Relaxed structures from a DFT study of these cases:
- a 2-atom Ni cluster on graphene
- a single Ni adatom on graphene
- a 3-atom Ni cluster on graphene
- a 4-atom Ni cluster on graphene
- a 5-atom Ni cluster on graphene
- a 6-atom Ni cluster on graphene

They can include metastable forms and reference structures, such as a clean host or a free molecule. Learned potentials proposed many of the starting structures, and made any amorphous part.

A slab (C50Ni5), relaxed in r2SCAN+rVV10:
55
Lattice="12.2745 0 0 6.1372 10.63 0 0 0 18.5" pbc="T T F"
C 6.137 6.374 1.927
C 12.275 7.091 1.94
C 12.274 8.508 1.937
C 11.052 9.219 1.95
C 13.497 9.218 1.95
C 2.459 0.005 2.021
C 4.911 0.002 1.97
C 7.363 0.002 1.97
C 9.816 0.005 2.021
C 1.229 0.712 2.041
C 3.685 0.711 1.999
C 6.138 0.708 1.971
C 8.589 0.711 1.999
C 11.045 0.713 2.041
C 1.226 2.123 2.032
C 3.679 2.121 2.01
C 6.137 2.117 1.987
C 8.596 2.12 2.009
C 11.049 2.124 2.032
C 2.451 2.828 2.024
C 4.909 2.822 2.002
C 7.366 2.822 2.002
C 9.824 2.828 2.024
C 12.275 2.831 2.027
C 4.905 4.228 2.014
C 7.37 4.228 2.014
C 9.838 4.239 2.019
C 12.274 4.248 1.998
C 14.712 4.239 2.019
C 3.671 4.945 2.039
C 6.137 4.946 1.995
C 8.604 4.945 2.039
C 11.054 4.957 1.987
C 13.495 4.956 1.987
C 8.61 6.379 2.023
C 11.054 6.38 1.955
C 13.495 6.38 1.955
C 15.938 6.38 2.023
C 4.906 7.097 1.977
C 7.368 7.097 1.977
C 9.841 7.096 1.964
C 14.708 7.095 1.964
C 7.373 8.521 2.044
C 9.83 8.511 1.963
C 14.719 8.511 1.963
C 17.176 8.521 2.044
C 8.609 9.227 2.009
C 15.939 9.228 2.009
C 12.274 0.014 2.059
C 6.137 9.236 2.072
Ni 6.136 5.616 3.936
Ni 3.846 5.687 3.909
Ni 8.426 5.686 3.909
Ni 7.255 7.75 3.976
Ni 5.018 7.75 3.975

A slab (C50Ni5, net moment 2 μB), relaxed in r2SCAN+rVV10:
55
Lattice="12.2745 0 0 6.1372 10.63 0 0 0 18.5" pbc="T T F"
C 6.139 0.709 1.948
C 6.144 2.123 1.944
C 7.367 2.834 1.945
C 7.369 4.251 1.947
C 8.589 4.963 1.949
C 8.591 6.379 1.948
C 9.814 7.091 1.946
C 9.818 8.506 1.946
C 11.045 9.216 1.948
C 11.05 10.629 1.949
C 7.365 0.004 1.972
C 9.818 0.002 2.015
C 1.225 0.698 1.995
C 3.686 0.701 1.963
C 8.592 0.711 1.983
C 11.045 0.704 2.008
C 1.217 2.107 2.017
C 3.697 2.111 1.981
C 8.592 2.126 1.96
C 11.038 2.118 1.996
C 2.458 2.812 2.019
C 4.921 2.828 1.963
C 9.814 2.833 1.97
C 12.262 2.816 2.018
C 4.931 4.245 1.991
C 12.253 4.243 2.02
C 9.81 4.251 1.964
C 6.148 4.962 1.973
C 11.026 4.966 1.983
C 6.148 6.382 2.002
C 11.036 6.384 1.966
C 7.368 7.09 1.972
C 12.258 7.102 1.993
C 7.366 8.505 1.984
C 12.27 8.514 1.974
C 6.14 9.213 2.015
C 8.592 9.213 1.961
C 13.5 9.224 2.003
C 6.135 10.626 2.008
C 8.593 10.625 1.969
C 2.459 4.234 2.071
C 3.704 4.958 2.083
C 13.484 4.955 2.071
C 13.489 6.395 2.083
C 4.929 7.098 2.078
C 4.915 8.51 2.058
C 14.729 8.526 2.078
C 15.959 9.22 2.058
C 3.703 6.386 2.156
C 14.726 7.108 2.156
Ni 2.487 3.492 3.977
Ni 12.826 4.603 3.976
Ni 3.631 5.505 4.043
Ni 13.996 6.605 4.041
Ni 14.328 4.971 5.738

A slab (C50Ni5, net moment 2 μB), relaxed in r2SCAN+rVV10:
55
Lattice="12.2745 0 0 6.1372 10.63 0 0 0 18.5" pbc="T T F"
C 11.043 6.376 1.733
C 9.812 7.09 1.809
C 11.042 4.954 1.87
C 8.574 6.378 1.916
C 13.525 6.378 1.94
C 7.35 7.094 1.95
C 12.275 7.078 1.9
C 2.453 0.003 2.049
C 9.82 0.001 2.007
C 12.274 0.002 2.001
C 1.227 0.709 2.036
C 8.594 0.707 2.038
C 11.047 0.707 2.005
C 1.23 2.124 2.045
C 8.59 2.121 2.043
C 11.045 2.118 2.002
C 9.816 2.818 2.013
C 12.277 2.825 2.004
C 7.356 4.25 2.02
C 9.806 4.24 1.971
C 12.282 4.237 1.964
C 3.688 4.959 2.033
C 6.133 4.962 2.02
C 8.575 4.956 1.969
C 13.513 4.952 2.006
C 3.689 6.381 1.993
C 6.133 6.38 1.988
C 4.911 7.091 1.986
C 14.751 7.095 1.964
C 4.911 8.507 1.974
C 7.354 8.511 1.953
C 9.805 8.511 1.972
C 12.282 8.513 2.004
C 14.741 8.51 1.973
C 6.134 9.217 1.974
C 8.58 9.221 1.99
C 13.517 9.222 2.008
C 15.961 9.216 1.984
C 4.91 0.011 2.103
C 7.368 0.001 2.052
C 3.682 0.711 2.091
C 6.138 0.712 2.089
C 3.686 2.126 2.091
C 6.138 2.126 2.083
C 2.459 2.833 2.072
C 4.911 2.835 2.084
C 7.363 2.833 2.052
C 2.47 4.244 2.054
C 4.911 4.252 2.051
C 11.044 9.22 2.073
Ni 12.675 6.017 3.711
Ni 10.607 4.946 3.839
Ni 9.72 7.035 3.846
Ni 11.696 8.129 3.914
Ni 11.193 6.494 5.511

A slab (C50Ni5, net moment 2 μB), relaxed in PBEsol:
55
Lattice="12.294 0 0 6.147 10.6469 0 0 0 18.5294" pbc="T T F"
C 0.004 -0.001 1.892
C 1.232 0.709 1.924
C 11.072 0.702 1.922
C 1.236 2.126 1.939
C 3.684 4.972 1.928
C 6.134 6.398 1.891
C 15.978 6.39 1.894
C 4.909 7.103 1.865
C 7.357 7.115 1.936
C 14.752 7.098 1.931
C 7.37 8.527 1.916
C 14.752 8.515 1.94
C 17.209 8.519 1.863
C 6.144 9.229 1.873
C 15.98 9.224 1.899
C 15.985 10.637 1.938
C 2.46 0.002 1.972
C 3.687 0.71 2.032
C 8.609 0.684 2.034
C 3.682 2.129 2.018
C 11.088 2.114 1.984
C 2.459 2.84 1.965
C 12.308 2.832 1.963
C 2.462 4.258 1.954
C 4.907 4.263 1.968
C 12.317 4.251 2.018
C 6.125 4.982 1.951
C 13.533 4.969 1.982
C 13.53 6.388 1.987
C 8.604 9.236 1.985
C 13.524 9.223 2.008
C 6.141 0.693 2.114
C 8.617 2.106 2.146
C 4.899 2.844 2.057
C 9.856 2.82 2.104
C 7.356 4.274 2.057
C 9.849 4.261 2.12
C 8.591 4.971 2.064
C 11.093 4.973 2.1
C 8.59 6.407 2.07
C 11.086 6.4 2.109
C 9.844 7.113 2.136
C 12.305 7.103 2.05
C 9.835 8.537 2.075
C 12.296 8.52 2.051
C 11.066 9.23 2.077
C 11.061 10.645 2.079
C 13.523 10.636 2.052
C 6.122 2.118 2.156
C 7.362 2.833 2.17
Ni 6.843 2.601 4.01
Ni 9.169 2.638 4.025
Ni 8.006 4.598 4.03
Ni 10.339 4.667 3.99
Ni 9.127 6.629 3.969

A slab (C50Ni5, net moment 2 μB), relaxed in rev-vdW-DF2:
55
Lattice="12.3195 0 0 6.1598 10.669 0 0 0 18.5679" pbc="T T F"
C 0.003 -0.001 1.904
C 1.234 0.71 1.93
C 11.095 0.705 1.937
C 1.237 2.131 1.942
C 3.692 4.982 1.932
C 6.149 6.41 1.91
C 16.012 6.403 1.903
C 4.921 7.117 1.88
C 14.783 7.113 1.932
C 7.386 8.543 1.927
C 14.783 8.534 1.942
C 17.245 8.536 1.878
C 6.157 9.248 1.888
C 16.014 9.243 1.909
C 2.464 0.001 1.97
C 3.694 0.711 2.021
C 8.627 0.688 2.042
C 3.689 2.133 2.009
C 11.108 2.12 1.997
C 2.464 2.845 1.962
C 12.332 2.839 1.97
C 2.467 4.266 1.953
C 4.919 4.271 1.974
C 12.34 4.262 2.018
C 6.141 4.99 1.968
C 13.56 4.979 1.978
C 13.558 6.402 1.98
C 7.373 7.128 1.952
C 12.33 7.118 2.035
C 12.322 8.538 2.035
C 13.552 9.243 2
C 8.622 9.254 1.984
C 13.551 10.659 2.046
C 16.017 10.66 1.951
C 6.154 0.696 2.1
C 4.91 2.849 2.051
C 9.875 2.827 2.127
C 7.375 4.282 2.084
C 9.869 4.271 2.142
C 8.61 4.981 2.084
C 11.114 4.985 2.105
C 8.61 6.418 2.085
C 11.108 6.413 2.096
C 9.865 7.127 2.132
C 9.856 8.552 2.064
C 11.089 9.249 2.06
C 11.083 10.668 2.062
C 6.136 2.122 2.151
C 8.634 2.111 2.167
C 7.377 2.838 2.194
Ni 9.143 6.641 4.02
Ni 6.834 2.584 4.06
Ni 9.181 2.602 4.097
Ni 8.015 4.589 4.128
Ni 10.364 4.655 4.052

A slab (C50Ni5, net moment 2 μB), relaxed in PBEsol:
55
Lattice="12.294 0 0 6.147 10.6469 0 0 0 18.5294" pbc="T T F"
C 4.922 0 1.935
C 6.149 0.71 1.932
C 6.154 2.127 1.93
C 8.607 2.13 1.945
C 7.38 2.84 1.928
C 7.381 4.258 1.932
C 8.604 4.972 1.935
C 8.605 6.39 1.932
C 9.829 7.103 1.93
C 9.834 8.521 1.928
C 8.605 9.229 1.946
C 11.062 9.231 1.932
C 7.378 0.004 1.957
C 9.833 0.001 2.007
C 1.226 0.698 1.994
C 3.693 0.702 1.962
C 8.607 0.711 1.97
C 11.062 0.705 2
C 1.217 2.108 2.034
C 3.705 2.115 1.999
C 11.056 2.121 1.994
C 4.931 2.832 1.964
C 9.831 2.838 1.964
C 12.282 2.818 2.034
C 4.941 4.252 2.004
C 9.826 4.259 1.961
C 6.159 4.97 1.968
C 11.044 4.975 1.999
C 6.158 6.392 2.001
C 11.052 6.396 1.964
C 7.379 7.101 1.957
C 12.276 7.115 2.004
C 7.377 8.519 1.97
C 12.289 8.528 1.968
C 6.148 9.226 2.007
C 13.522 9.239 2.001
C 6.144 10.642 2
C 8.607 10.643 1.964
C 2.463 2.814 2.057
C 2.464 4.24 2.119
C 12.27 4.249 2.057
C 3.712 4.963 2.114
C 13.505 4.964 2.119
C 13.507 6.406 2.113
C 4.938 7.108 2.098
C 4.923 8.522 2.066
C 14.752 8.54 2.098
C 15.984 9.234 2.065
C 3.71 6.395 2.202
C 14.748 7.12 2.202
Ni 2.509 3.503 3.983
Ni 12.843 4.631 3.983
Ni 3.637 5.492 4.047
Ni 13.999 6.604 4.046
Ni 14.355 4.989 5.718

A slab (C50Ni5, net moment 2 μB), relaxed in rev-vdW-DF2:
55
Lattice="12.3195 0 0 6.1598 10.669 0 0 0 18.5679" pbc="T T F"
C 4.931 0 1.94
C 6.162 0.711 1.938
C 6.166 2.132 1.935
C 7.395 2.846 1.936
C 7.396 4.268 1.937
C 8.622 4.982 1.94
C 8.623 6.403 1.938
C 9.851 7.117 1.935
C 9.854 8.539 1.936
C 11.085 9.25 1.937
C 7.393 0.004 1.963
C 9.854 0.001 2.012
C 1.229 0.701 1.995
C 3.7 0.705 1.965
C 8.625 0.713 1.977
C 11.086 0.706 2.003
C 1.22 2.114 2.032
C 3.711 2.12 2
C 8.624 2.134 1.954
C 11.08 2.126 1.995
C 4.94 2.838 1.965
C 9.851 2.844 1.968
C 12.309 2.825 2.033
C 4.949 4.261 2.005
C 9.848 4.268 1.965
C 6.17 4.98 1.969
C 11.069 4.985 2
C 6.17 6.405 2.002
C 11.076 6.408 1.965
C 7.394 7.116 1.963
C 12.303 7.128 2.005
C 7.392 8.537 1.977
C 12.315 8.545 1.969
C 6.161 9.245 2.012
C 8.623 9.248 1.954
C 13.55 9.257 2.002
C 6.156 10.665 2.003
C 8.625 10.665 1.968
C 2.467 2.822 2.064
C 2.468 4.25 2.131
C 12.298 4.259 2.064
C 3.718 4.974 2.123
C 13.534 4.974 2.131
C 13.536 6.418 2.122
C 4.947 7.122 2.096
C 4.933 8.54 2.066
C 14.782 8.556 2.096
C 16.017 9.253 2.066
C 3.716 6.408 2.204
C 14.779 7.133 2.203
Ni 2.518 3.499 4.037
Ni 12.859 4.639 4.037
Ni 3.663 5.513 4.095
Ni 14.028 6.638 4.094
Ni 14.385 5 5.789

A slab (C50Ni6, net moment 4 μB), relaxed in r2SCAN+rVV10:
56
Lattice="12.2745 0 0 6.1372 10.63 0 0 0 18.5" pbc="T T F"
C 8.584 0.7 1.922
C 8.597 2.127 1.876
C 7.36 2.833 1.875
C 7.373 4.26 1.923
C 6.135 6.397 1.946
C 15.959 9.194 1.945
C 1.234 0.709 2.048
C 3.678 0.705 2.042
C 6.12 0.694 2.01
C 6.128 2.121 2.005
C 11.066 2.134 2.047
C 4.891 2.827 2.048
C 9.829 2.84 2.005
C 9.836 4.267 2.01
C 12.279 4.256 2.042
C 14.723 4.252 2.048
C 3.665 4.968 2.031
C 6.131 4.976 1.996
C 8.604 4.977 1.969
C 11.057 4.968 2.027
C 13.5 4.963 2.034
C 8.596 6.399 1.98
C 11.05 6.383 2.015
C 13.499 6.376 2.007
C 15.951 6.379 1.98
C 4.909 7.09 1.951
C 7.365 7.098 1.952
C 9.823 7.093 2.005
C 12.274 7.083 2.01
C 14.727 7.082 1.975
C 4.91 8.501 1.951
C 7.366 8.509 1.975
C 9.82 8.507 2.01
C 12.271 8.498 2.005
C 14.729 8.492 1.952
C 6.143 9.212 1.98
C 8.595 9.215 2.007
C 11.044 9.208 2.015
C 13.498 9.192 1.979
C 6.155 10.623 2.031
C 8.594 10.628 2.033
C 11.036 10.622 2.027
C 13.49 10.614 1.968
C 15.963 10.616 1.994
C 11.062 0.707 2.054
C 1.232 2.126 2.062
C 3.674 2.121 2.058
C 2.451 2.835 2.062
C 12.283 2.84 2.058
C 4.896 4.254 2.055
Ni 7.949 0.453 3.904
Ni 8.004 4.503 3.905
Ni 10.279 0.46 3.956
Ni 6.806 2.504 3.974
Ni 9.146 2.453 3.973
Ni 5.674 4.497 3.956

A slab (C50Ni6, net moment 6 μB), relaxed in r2SCAN+rVV10:
56
Lattice="12.2745 0 0 6.1372 10.63 0 0 0 18.5" pbc="T T F"
C 6.136 6.381 1.94
C 4.91 7.086 1.936
C 7.365 7.09 1.944
C 4.912 8.501 1.936
C 7.365 8.505 1.947
C 6.14 9.212 1.946
C 2.454 -0.001 1.983
C 1.229 0.708 1.988
C 3.679 0.709 2.005
C 11.055 0.703 1.997
C 1.23 2.124 2.007
C 3.675 2.125 2.014
C 11.063 2.121 2.049
C 2.453 2.836 2.004
C 4.895 2.841 2.029
C 12.283 2.836 2.029
C 4.902 4.255 1.987
C 7.361 4.273 1.999
C 9.823 4.27 2.044
C 12.276 4.253 2.021
C 14.727 4.251 1.995
C 3.68 4.962 1.974
C 6.135 4.968 1.964
C 8.592 4.973 1.994
C 11.05 4.967 2.023
C 13.502 4.961 1.999
C 3.681 6.377 1.953
C 8.591 6.384 1.966
C 11.046 6.381 1.998
C 13.5 6.376 1.987
C 9.821 7.09 1.979
C 12.275 7.085 1.993
C 14.729 7.083 1.965
C 9.818 8.504 1.977
C 12.27 8.498 1.999
C 14.729 8.495 1.97
C 8.592 9.213 1.967
C 11.045 9.209 1.996
C 13.501 9.197 2.006
C 15.962 9.206 1.952
C 6.14 10.626 1.971
C 11.04 10.625 2.015
C 13.495 10.617 2.047
C 15.97 10.616 1.989
C 6.125 0.698 2.055
C 8.602 0.693 2.075
C 6.122 2.125 2.079
C 8.604 2.132 2.129
C 9.836 2.846 2.079
C 7.356 2.853 2.103
Ni 6.811 2.457 4.028
Ni 9.32 2.465 4.044
Ni 7.952 0.418 4.058
Ni 9.183 1.105 5.911
Ni 8.1 3.129 5.86
Ni 6.895 1.137 5.975

A slab (C50Ni6, net moment 6 μB), relaxed in r2SCAN+rVV10:
56
Lattice="12.2745 0 0 6.1372 10.63 0 0 0 18.5" pbc="T T F"
C 0.002 0.001 1.993
C 2.453 0 1.998
C 4.905 0.006 2.005
C 7.365 0.016 2.007
C 9.826 0.009 1.993
C 1.227 0.709 1.997
C 3.68 0.71 2.001
C 6.135 0.715 2.002
C 8.597 0.719 1.996
C 11.051 0.711 1.993
C 1.227 2.124 2
C 3.684 2.125 1.998
C 6.137 2.128 1.998
C 8.592 2.132 1.995
C 11.047 2.127 1.997
C 2.456 2.829 1.998
C 4.91 2.833 1.996
C 7.364 2.837 1.996
C 9.821 2.835 1.997
C 12.275 2.833 2.002
C 2.459 4.241 1.999
C 4.913 4.249 1.99
C 12.272 4.245 2.006
C 7.364 4.252 1.994
C 9.818 4.251 1.999
C 13.503 4.944 2.01
C 3.689 4.951 1.992
C 6.14 4.96 1.991
C 8.591 4.96 1.995
C 11.043 4.955 2.005
C 3.695 6.37 1.996
C 6.139 6.377 1.989
C 8.587 6.376 1.992
C 11.03 6.369 2.012
C 13.508 6.362 2.027
C 4.918 7.088 1.987
C 7.363 7.087 1.989
C 9.809 7.084 1.998
C 12.259 7.083 2.04
C 14.741 7.076 1.996
C 4.918 8.504 1.986
C 7.363 8.503 1.99
C 9.809 8.506 2
C 12.259 8.508 2.04
C 14.741 8.515 1.999
C 6.14 9.214 1.989
C 8.588 9.214 1.994
C 11.031 9.222 2.015
C 13.508 9.229 2.028
C 15.97 9.22 1.995
Ni 14.262 6.59 4.009
Ni 12.122 7.795 3.955
Ni 14.26 8.961 4.02
Ni 12.875 6.599 5.814
Ni 12.88 8.952 5.833
Ni 14.871 7.772 5.888

A slab (C50Ni6, net moment 4.1 μB), relaxed in r2SCAN+rVV10:
56
Lattice="12.2745 0 0 6.1372 10.63 0 0 0 18.5" pbc="T T F"
C 8.584 0.699 1.923
C 8.597 2.128 1.875
C 7.36 2.833 1.875
C 7.373 4.261 1.924
C 6.136 6.397 1.943
C 4.908 7.09 1.947
C 4.911 8.501 1.947
C 15.958 9.193 1.942
C 3.677 0.704 2.044
C 6.12 0.694 2.01
C 11.061 0.706 2.049
C 6.128 2.121 2.003
C 11.066 2.134 2.045
C 4.891 2.827 2.045
C 9.829 2.839 2.003
C 4.896 4.255 2.05
C 9.837 4.266 2.01
C 12.279 4.256 2.044
C 3.664 4.967 2.032
C 6.13 4.975 1.992
C 8.603 4.977 1.968
C 11.057 4.968 2.028
C 13.499 4.962 2.037
C 8.597 6.399 1.98
C 11.05 6.383 2.017
C 13.5 6.376 2.01
C 15.951 6.38 1.979
C 7.364 7.098 1.952
C 9.823 7.093 2.007
C 12.273 7.083 2.013
C 14.727 7.082 1.976
C 7.367 8.509 1.976
C 9.821 8.508 2.013
C 12.271 8.498 2.007
C 14.73 8.493 1.952
C 6.143 9.211 1.979
C 8.594 9.214 2.01
C 11.044 9.208 2.017
C 13.497 9.191 1.98
C 6.155 10.624 2.031
C 8.595 10.629 2.037
C 11.037 10.623 2.028
C 13.491 10.614 1.967
C 15.964 10.616 1.991
C 1.234 0.708 2.051
C 1.232 2.126 2.063
C 3.675 2.122 2.057
C 2.45 2.834 2.063
C 12.282 2.839 2.057
C 14.723 4.252 2.051
Ni 7.953 0.449 3.9
Ni 8.001 4.508 3.901
Ni 10.284 0.464 3.954
Ni 6.804 2.501 3.975
Ni 9.149 2.456 3.975
Ni 5.67 4.494 3.954

A slab (C50Ni6, net moment 4 μB), relaxed in r2SCAN+rVV10:
56
Lattice="12.2745 0 0 6.1372 10.63 0 0 0 18.5" pbc="T T F"
C 0.003 0.002 1.908
C 1.229 0.71 1.938
C 11.052 0.704 1.894
C 11.063 2.112 1.897
C 9.827 2.818 1.937
C 12.283 2.827 1.945
C 9.832 4.252 1.932
C 8.588 4.952 1.946
C 17.178 8.509 1.942
C 6.135 9.22 1.927
C 15.953 9.213 1.945
C 15.957 10.624 1.925
C 2.455 0.005 1.97
C 4.911 0.002 2.017
C 3.681 0.708 2.006
C 6.136 0.702 1.995
C 8.591 0.689 1.957
C 1.232 2.124 1.964
C 3.678 2.12 2.035
C 6.133 2.117 1.993
C 8.588 2.112 1.959
C 2.454 2.833 2.027
C 7.352 2.817 1.955
C 7.371 4.239 2.003
C 12.29 4.245 2.01
C 11.062 4.962 2.011
C 13.504 4.96 2.047
C 13.506 6.379 2.046
C 15.949 6.382 2.031
C 4.894 7.1 1.992
C 7.352 7.108 2.041
C 14.727 7.089 2.021
C 7.361 8.528 1.966
C 9.823 8.524 2.046
C 12.277 8.507 2.038
C 14.727 8.504 1.989
C 8.59 9.225 1.983
C 11.051 9.219 2.04
C 13.501 9.21 2.004
C 13.499 10.623 1.985
C 4.901 2.82 2.058
C 4.892 4.24 2.119
C 14.727 4.25 2.06
C 3.667 4.965 2.085
C 6.127 4.957 2.115
C 6.125 6.399 2.054
C 8.598 6.386 2.056
C 11.066 6.388 2.066
C 9.834 7.104 2.065
C 12.286 7.092 2.056
Ni 9.184 2.564 3.949
Ni 9.234 6.616 3.948
Ni 10.372 4.505 3.952
Ni 5.696 4.659 4.011
Ni 8.032 4.598 4.138
Ni 6.894 6.608 4.083

A slab (C50Ni6, net moment 6 μB), relaxed in r2SCAN+rVV10:
56
Lattice="12.2745 0 0 6.1372 10.63 0 0 0 18.5" pbc="T T F"
C 1.234 0.707 2.002
C 3.681 0.709 2.002
C 6.126 0.707 1.996
C 8.575 0.705 2.016
C 11.057 0.697 2.026
C 1.236 2.125 2.01
C 3.681 2.125 2.01
C 6.126 2.125 2.004
C 8.577 2.129 1.98
C 11.056 2.137 1.971
C 2.455 2.834 2.014
C 4.904 2.836 2.01
C 7.352 2.841 2
C 9.822 2.847 1.954
C 12.286 2.844 1.999
C 2.457 4.253 2.011
C 4.908 4.252 2.011
C 7.361 4.259 1.994
C 9.821 4.267 1.97
C 12.282 4.265 1.984
C 3.682 4.96 2.013
C 6.135 4.962 2.004
C 8.587 4.967 1.983
C 11.053 4.975 1.97
C 13.507 4.966 1.997
C 3.682 6.376 2.012
C 6.138 6.377 2.002
C 8.592 6.38 1.988
C 11.049 6.385 1.979
C 13.503 6.381 2.001
C 4.91 7.082 2.006
C 7.365 7.085 1.996
C 9.82 7.089 1.985
C 12.277 7.09 1.993
C 14.73 7.084 2.012
C 4.912 8.493 2.007
C 7.369 8.501 1.997
C 9.821 8.504 1.992
C 12.274 8.504 2
C 14.726 8.498 2.018
C 6.144 9.205 2.002
C 8.594 9.211 1.996
C 11.046 9.211 1.995
C 13.499 9.208 2.01
C 15.957 9.195 2.028
C 6.153 10.619 2.006
C 8.595 10.628 2
C 11.043 10.628 1.996
C 13.489 10.624 2.01
C 15.958 10.615 2.038
Ni 10.699 2.889 3.851
Ni 10.479 0.363 3.96
Ni 8.518 1.618 4.025
Ni 11.323 1.703 5.688
Ni 9.358 2.904 5.743
Ni 9.25 0.619 5.929

A slab (C50Ni6, net moment 6 μB), relaxed in r2SCAN+rVV10:
56
Lattice="12.2745 0 0 6.1372 10.63 0 0 0 18.5" pbc="T T F"
C 6.137 6.383 1.939
C 4.91 7.087 1.935
C 7.365 7.091 1.943
C 4.913 8.502 1.934
C 7.367 8.506 1.948
C 6.141 9.212 1.947
C 15.962 9.205 1.947
C 2.456 0.001 1.991
C 1.23 0.709 1.994
C 3.679 0.709 2.015
C 11.055 0.702 1.999
C 1.23 2.125 2.012
C 3.675 2.127 2.022
C 2.452 2.837 2.009
C 4.894 2.842 2.038
C 12.282 2.836 2.029
C 4.903 4.256 1.992
C 7.362 4.273 1.998
C 9.822 4.27 2.031
C 12.276 4.253 2.015
C 14.727 4.252 1.996
C 3.679 4.962 1.976
C 6.136 4.97 1.966
C 8.591 4.973 1.984
C 11.049 4.966 2.012
C 13.5 4.96 1.995
C 3.682 6.378 1.951
C 8.592 6.385 1.96
C 11.047 6.381 1.989
C 13.501 6.375 1.981
C 9.821 7.089 1.973
C 12.274 7.082 1.986
C 14.729 7.082 1.961
C 9.819 8.504 1.977
C 12.271 8.496 1.994
C 14.731 8.495 1.965
C 8.593 9.214 1.971
C 11.045 9.208 1.997
C 13.5 9.195 2.001
C 6.142 10.628 1.975
C 11.041 10.625 2.023
C 13.495 10.615 2.047
C 15.968 10.617 1.984
C 6.124 0.697 2.065
C 8.601 0.69 2.073
C 6.122 2.126 2.097
C 8.604 2.13 2.13
C 11.062 2.121 2.051
C 9.834 2.846 2.074
C 7.356 2.852 2.106
Ni 9.376 2.382 4.012
Ni 6.821 2.495 4.022
Ni 7.872 0.415 4.085
Ni 8.206 3.15 5.792
Ni 9.155 1.061 5.904
Ni 6.878 1.22 5.983

A slab (C50Ni6, net moment 2 μB), relaxed in PBEsol:
56
Lattice="12.294 0 0 6.147 10.6469 0 0 0 18.5294" pbc="T T F"
C 8.611 2.133 1.947
C 7.371 2.836 1.947
C 6.145 6.412 1.947
C 4.914 7.103 1.922
C 7.376 7.111 1.936
C 14.75 7.092 1.943
C 4.921 8.513 1.922
C 7.38 8.524 1.943
C 14.753 8.504 1.936
C 15.984 9.204 1.947
C 1.236 0.709 2.033
C 3.681 0.705 2.032
C 6.126 0.691 2.043
C 8.596 0.698 2.007
C 6.131 2.121 2.047
C 9.851 2.848 2.047
C 7.386 4.27 2.007
C 9.857 4.278 2.043
C 12.301 4.264 2.032
C 14.746 4.259 2.033
C 3.669 4.977 2.024
C 6.139 4.99 2.038
C 8.623 4.993 2.01
C 11.079 4.978 2.025
C 13.523 4.971 2.01
C 8.611 6.414 1.975
C 11.068 6.394 1.994
C 13.52 6.386 1.976
C 15.975 6.39 1.952
C 9.84 7.107 1.981
C 12.293 7.094 1.98
C 9.836 8.521 1.98
C 12.289 8.509 1.981
C 6.154 9.225 1.952
C 8.609 9.23 1.976
C 11.062 9.222 1.994
C 13.519 9.201 1.974
C 6.166 10.639 2.024
C 8.607 10.645 2.01
C 11.05 10.637 2.025
C 13.506 10.623 2.01
C 15.99 10.626 2.038
C 11.084 0.707 2.077
C 1.234 2.129 2.05
C 3.677 2.123 2.057
C 11.088 2.136 2.072
C 2.454 2.839 2.05
C 4.894 2.832 2.073
C 12.305 2.845 2.057
C 4.898 4.262 2.077
Ni 7.913 0.476 3.881
Ni 10.277 0.466 3.899
Ni 6.808 2.492 3.94
Ni 9.173 2.476 3.939
Ni 5.705 4.502 3.9
Ni 8.068 4.493 3.881

A slab (C50Ni6, net moment 3.5 μB), relaxed in rev-vdW-DF2:
56
Lattice="12.3195 0 0 6.1598 10.669 0 0 0 18.5679" pbc="T T F"
C 8.627 2.136 1.91
C 7.388 2.843 1.91
C 4.926 7.116 1.94
C 4.93 8.531 1.94
C 2.467 0 2.026
C 1.238 0.711 2.046
C 3.692 0.708 2.036
C 6.141 0.696 2.022
C 8.614 0.705 1.972
C 6.149 2.127 2.031
C 9.867 2.852 2.031
C 7.401 4.275 1.973
C 9.874 4.283 2.022
C 12.324 4.271 2.037
C 14.776 4.268 2.046
C 3.678 4.985 2.037
C 6.155 4.994 2.033
C 8.638 4.997 2
C 11.098 4.987 2.026
C 13.548 4.98 2.026
C 6.159 6.42 1.953
C 8.628 6.423 1.989
C 11.09 6.406 2.012
C 13.549 6.399 1.999
C 16.01 6.403 1.973
C 7.391 7.124 1.951
C 9.859 7.12 2.003
C 12.318 7.109 2.004
C 14.781 7.107 1.965
C 7.395 8.541 1.965
C 9.856 8.539 2.004
C 12.316 8.528 2.003
C 14.784 8.524 1.951
C 6.165 9.245 1.972
C 8.626 9.25 1.999
C 11.085 9.241 2.011
C 13.547 9.224 1.989
C 16.016 9.227 1.953
C 6.177 10.663 2.036
C 11.077 10.661 2.025
C 13.538 10.651 2
C 16.02 10.653 2.033
C 11.103 0.71 2.079
C 1.237 2.134 2.06
C 3.687 2.129 2.056
C 11.107 2.142 2.058
C 2.459 2.845 2.06
C 4.908 2.837 2.058
C 12.328 2.85 2.057
C 4.912 4.269 2.08
Ni 7.971 0.457 3.938
Ni 8.042 4.52 3.938
Ni 10.337 0.456 3.981
Ni 6.814 2.503 4.019
Ni 9.199 2.474 4.019
Ni 5.676 4.521 3.981
